Relaxed point defects in MgHf3C2N2 (R-3m)

Each is one defect in a periodic cell, named by the atoms that it adds and removes. Nearby atoms may have rearranged, and its site needn't be the most stable one. Unless it was free, the lattice is the bulk crystal's, which may come from another functional.

Cu in place of one Mg atom (C18CuHf27Mg8N18), relaxed in r2SCAN:
72
Lattice="1.6171 0.9336 10.5043 -11.3195 -0.9336 -10.5043 -17.7878 -10.2698 -21.0087" pbc="T T T"
C -24.256 -10.27 -24.906
N -22.639 -9.338 -22.352
Mg -19.405 -7.478 -21.012
N -21.016 -8.406 -19.676
N -17.786 -8.352 -19.652
Hf -19.393 -9.351 -18.514
Hf -22.636 -9.337 -18.478
Hf -16.172 -9.337 -18.493
Hf -17.787 -6.535 -18.476
C -19.406 -7.469 -17.108
C -16.169 -7.47 -17.103
Hf -21.02 -8.409 -15.766
Hf -17.79 -8.404 -15.756
Hf -14.558 -8.405 -15.753
Hf -16.17 -5.608 -15.749
C -19.408 -9.34 -14.412
C -16.172 -9.337 -14.388
C -17.787 -6.534 -14.407
C -14.554 -6.535 -14.402
Hf -19.414 -7.469 -13.039
Hf -16.182 -7.484 -12.999
Hf -12.94 -7.471 -13.043
Hf -14.552 -4.67 -13.034
N -17.84 -8.376 -11.884
N -14.512 -8.378 -11.856
N -16.172 -5.604 -11.839
N -12.938 -5.6 -11.848
Mg -14.543 -6.518 -10.503
Mg -11.32 -6.535 -10.51
Mg -12.926 -3.712 -10.505
Mg -9.71 -3.73 -10.508
Cu -15.903 -9.182 -10.415
N -12.935 -7.468 -9.168
N -14.555 -4.67 -9.161
N -11.32 -4.661 -9.171
N -8.087 -4.669 -9.16
N -9.658 -1.89 -9.148
Hf -12.936 -5.598 -7.974
Hf -9.698 -5.599 -7.976
Hf -11.326 -2.783 -8.01
Hf -8.085 -2.801 -7.971
C -11.321 -6.536 -6.611
C -12.938 -3.738 -6.604
C -9.703 -3.735 -6.603
C -6.471 -3.736 -6.593
C -8.085 -0.931 -6.598
Hf -11.323 -4.663 -5.261
Hf -8.088 -4.67 -5.252
Hf -9.705 -1.868 -5.251
Hf -6.473 -1.864 -5.244
C -9.707 -5.605 -3.914
C -11.324 -2.802 -3.907
C -8.084 -2.801 -3.903
C -4.851 -2.801 -3.895
Hf -9.707 -3.742 -2.535
Hf -6.472 -3.737 -2.528
Hf -8.104 -0.936 -2.494
Hf -4.852 -0.932 -2.53
N -9.705 -1.926 -1.38
N -8.087 -4.669 -1.345
N -6.471 -1.867 -1.334
N -3.229 -1.864 -1.333
Mg -4.851 -2.801 0.005
Mg -6.448 0 0.001
Mg -3.209 -0.002 0
N -4.854 -0.933 1.343
N -1.67 -0.964 1.38
Hf -3.241 -1.871 2.539
C -3.238 0.001 3.9
C 0.002 0.001 3.885
Hf -1.615 -0.932 5.256
Hf 0.014 0.008 8.01

Cu in place of one Hf atom (C18CuHf26Mg9N18), relaxed in r2SCAN:
72
Lattice="1.6171 0.9336 10.5043 -11.3195 -0.9336 -10.5043 -17.7878 -10.2698 -21.0087" pbc="T T T"
C -24.255 -10.264 -24.913
N -22.631 -9.34 -22.346
Mg -19.403 -7.457 -20.996
N -21.025 -8.393 -19.645
N -17.786 -8.394 -19.646
Hf -22.633 -9.345 -18.488
Hf -19.405 -9.332 -18.486
Hf -16.175 -9.339 -18.492
Hf -17.785 -6.535 -18.464
C -19.407 -7.465 -17.104
C -16.168 -7.465 -17.106
Hf -21.019 -8.405 -15.734
Hf -17.787 -8.405 -15.747
Hf -14.558 -8.405 -15.742
Hf -16.167 -5.604 -15.734
C -19.431 -9.322 -14.443
C -16.146 -9.322 -14.442
C -17.787 -6.546 -14.4
C -14.548 -6.538 -14.409
Hf -19.365 -7.502 -12.986
Hf -16.21 -7.502 -12.989
Hf -12.937 -7.469 -13.033
Hf -14.546 -4.617 -12.989
N -16.173 -5.6 -11.853
N -14.561 -8.407 -11.843
N -17.788 -8.275 -11.77
N -12.936 -5.593 -11.842
Mg -12.939 -3.646 -10.577
Mg -14.559 -6.53 -10.502
Mg -11.315 -6.533 -10.499
Mg -9.691 -3.738 -10.492
N -12.937 -7.469 -9.167
N -8.085 -4.668 -9.16
N -14.561 -4.675 -9.146
N -11.313 -4.675 -9.141
N -9.694 -1.87 -9.142
Hf -12.941 -5.591 -7.983
Hf -9.699 -5.6 -7.966
Hf -11.316 -2.803 -7.982
Hf -8.084 -2.799 -7.96
C -11.322 -6.537 -6.594
C -12.941 -3.737 -6.609
C -9.7 -3.738 -6.599
C -6.468 -3.734 -6.592
C -8.081 -0.933 -6.601
Hf -11.32 -4.664 -5.23
Hf -8.088 -4.67 -5.227
Hf -9.704 -1.866 -5.243
Hf -6.468 -1.863 -5.229
C -9.709 -5.605 -3.905
C -11.32 -2.83 -3.938
C -8.094 -2.795 -3.896
C -4.842 -2.796 -3.897
Hf -9.711 -3.684 -2.482
Hf -6.468 -3.734 -2.505
Hf -8.134 -0.951 -2.484
Hf -4.803 -0.952 -2.484
N -8.083 -4.667 -1.348
N -9.592 -1.931 -1.266
N -6.468 -1.87 -1.349
N -3.343 -1.93 -1.268
Mg -3.159 -0.046 -0.072
Mg -0.078 -0.045 -0.074
Mg -4.858 -2.805 0.014
Mg -6.467 -0.008 0.003
N -1.617 -0.934 1.329
N -4.861 -0.937 1.358
Hf -3.237 -1.869 2.532
C -3.239 -0.003 3.896
C -0.002 -0.001 3.902
Hf -1.616 -0.933 5.257
Cu -0.002 -0.001 7.455

Cu in place of one C atom (C17CuHf27Mg9N18), relaxed in r2SCAN:
72
Lattice="1.6171 0.9336 10.5043 -11.3195 -0.9336 -10.5043 -17.7878 -10.2698 -21.0087" pbc="T T T"
C -24.253 -10.267 -24.894
N -22.631 -9.341 -22.335
N -21.028 -8.394 -19.691
N -17.783 -8.418 -19.677
Hf -19.513 -9.271 -18.613
Hf -16.057 -9.27 -18.617
Hf -17.785 -6.532 -18.457
Hf -22.635 -9.346 -18.436
C -19.399 -7.468 -17.116
C -16.17 -7.468 -17.117
Hf -21.011 -8.405 -15.755
Hf -14.559 -8.406 -15.756
Hf -16.164 -5.603 -15.76
Hf -17.784 -8.269 -15.642
C -19.397 -9.336 -14.397
C -16.172 -9.337 -14.398
C -17.786 -6.529 -14.389
C -14.549 -6.534 -14.389
Hf -12.933 -7.467 -13.069
Hf -19.416 -7.464 -13.015
Hf -16.15 -7.465 -13.015
Hf -14.547 -4.679 -13.031
N -17.787 -8.396 -11.826
N -14.556 -8.404 -11.839
N -16.173 -5.597 -11.835
N -12.937 -5.592 -11.83
Mg -17.777 -6.496 -10.529
Mg -14.551 -6.49 -10.529
Mg -11.323 -6.538 -10.507
Mg -12.976 -3.738 -10.535
N -12.924 -7.462 -9.195
N -14.549 -4.668 -9.173
N -11.316 -4.678 -9.187
N -8.083 -4.667 -9.172
N -9.714 -1.856 -9.172
Hf -11.317 -2.927 -8.108
Hf -8.081 -2.8 -7.953
Hf -12.943 -5.593 -7.932
Hf -9.69 -5.595 -7.933
C -11.316 -6.533 -6.611
C -12.933 -3.73 -6.613
C -9.698 -3.73 -6.612
C -6.465 -3.733 -6.606
C -8.084 -0.933 -6.613
Hf -11.316 -4.658 -5.251
Hf -8.085 -4.668 -5.252
Hf -6.466 -1.861 -5.255
Hf -9.585 -1.931 -5.138
C -9.7 -5.6 -3.882
C -11.316 -2.794 -3.893
C -8.079 -2.802 -3.884
C -4.851 -2.801 -3.885
Hf -9.704 -3.746 -2.511
Hf -6.46 -3.73 -2.521
Hf -8.071 -0.918 -2.511
Hf -4.858 -0.923 -2.527
N -8.075 -4.662 -1.325
N -9.696 -1.87 -1.321
N -6.465 -1.871 -1.331
N -3.235 -1.868 -1.321
Mg -8.046 -2.811 -0.025
Mg -4.84 -2.795 0.018
Mg -6.428 -0.02 -0.024
Mg -3.257 -0.032 -0.031
N -4.849 -0.93 1.332
N -1.598 -0.923 1.335
Hf -3.233 -1.867 2.553
C -3.229 0 3.892
Cu 0.008 0.005 3.921
Hf -1.726 -0.997 5.36
Hf 0.005 0.003 7.966
Mg 1.611 0.93 10.492

Cu in place of one N atom (C18CuHf27Mg9N17), relaxed in r2SCAN:
72
Lattice="1.6171 0.9336 10.5043 -11.3195 -0.9336 -10.5043 -17.7878 -10.2698 -21.0087" pbc="T T T"
C -24.249 -10.279 -24.894
N -22.676 -9.311 -22.347
Mg -24.25 -10.265 -20.997
Mg -21.357 -10.07 -21.017
Mg -19.402 -7.475 -21.004
N -21.034 -8.388 -19.66
N -17.765 -8.389 -19.659
Hf -17.784 -6.537 -18.466
Hf -22.648 -9.329 -18.418
Hf -19.403 -9.26 -18.422
Hf -16.158 -9.329 -18.416
C -19.401 -7.481 -17.117
C -16.167 -7.467 -17.087
Hf -21.02 -8.4 -15.739
Hf -17.78 -8.403 -15.725
Hf -14.552 -8.401 -15.736
Hf -16.17 -5.603 -15.74
C -19.402 -9.334 -14.379
C -16.174 -9.338 -14.378
C -17.787 -6.538 -14.39
C -14.558 -6.525 -14.389
Hf -19.402 -7.456 -13.054
Hf -12.932 -7.466 -13.055
Hf -14.557 -4.668 -13.057
Hf -16.165 -7.454 -13.047
N -17.785 -8.418 -11.767
N -14.513 -8.379 -11.847
N -16.167 -5.605 -11.833
N -12.933 -5.646 -11.843
Mg -15.829 -9.139 -10.51
Mg -14.547 -6.533 -10.493
Mg -11.319 -6.535 -10.494
Mg -12.931 -4.125 -10.512
Mg -9.706 -3.729 -10.5
N -14.551 -4.686 -9.157
N -11.313 -4.686 -9.156
N -8.081 -4.665 -9.158
N -9.68 -1.855 -9.155
N -12.932 -7.467 -9.145
Hf -9.702 -5.601 -7.963
Hf -8.085 -2.796 -7.962
Hf -12.935 -5.614 -7.914
Hf -11.253 -2.837 -7.918
C -11.317 -6.534 -6.582
C -12.932 -3.722 -6.619
C -9.711 -3.725 -6.613
C -6.453 -3.726 -6.609
C -8.081 -0.931 -6.582
Hf -11.316 -4.667 -5.234
Hf -8.08 -4.665 -5.243
Hf -9.699 -1.861 -5.221
Hf -6.469 -1.866 -5.235
C -9.69 -5.594 -3.894
C -11.316 -2.8 -3.875
C -8.087 -2.799 -3.886
C -4.843 -2.796 -3.878
Hf -9.69 -3.739 -2.55
Hf -4.853 -0.936 -2.553
Hf -6.462 -3.731 -2.518
Hf -8.069 -0.936 -2.543
N -8.086 -4.669 -1.331
N -9.714 -1.857 -1.262
N -6.469 -1.863 -1.329
N -3.215 -1.856 -1.264
Mg -4.841 -2.795 0.005
Cu -1.614 -0.932 0.432
N -4.865 -0.923 1.347
Hf -3.296 -1.903 2.584
C -3.221 -0.003 3.885
C -0.004 -0.003 3.889
Hf -1.612 -0.931 5.246
Hf 0.003 0.002 8.018
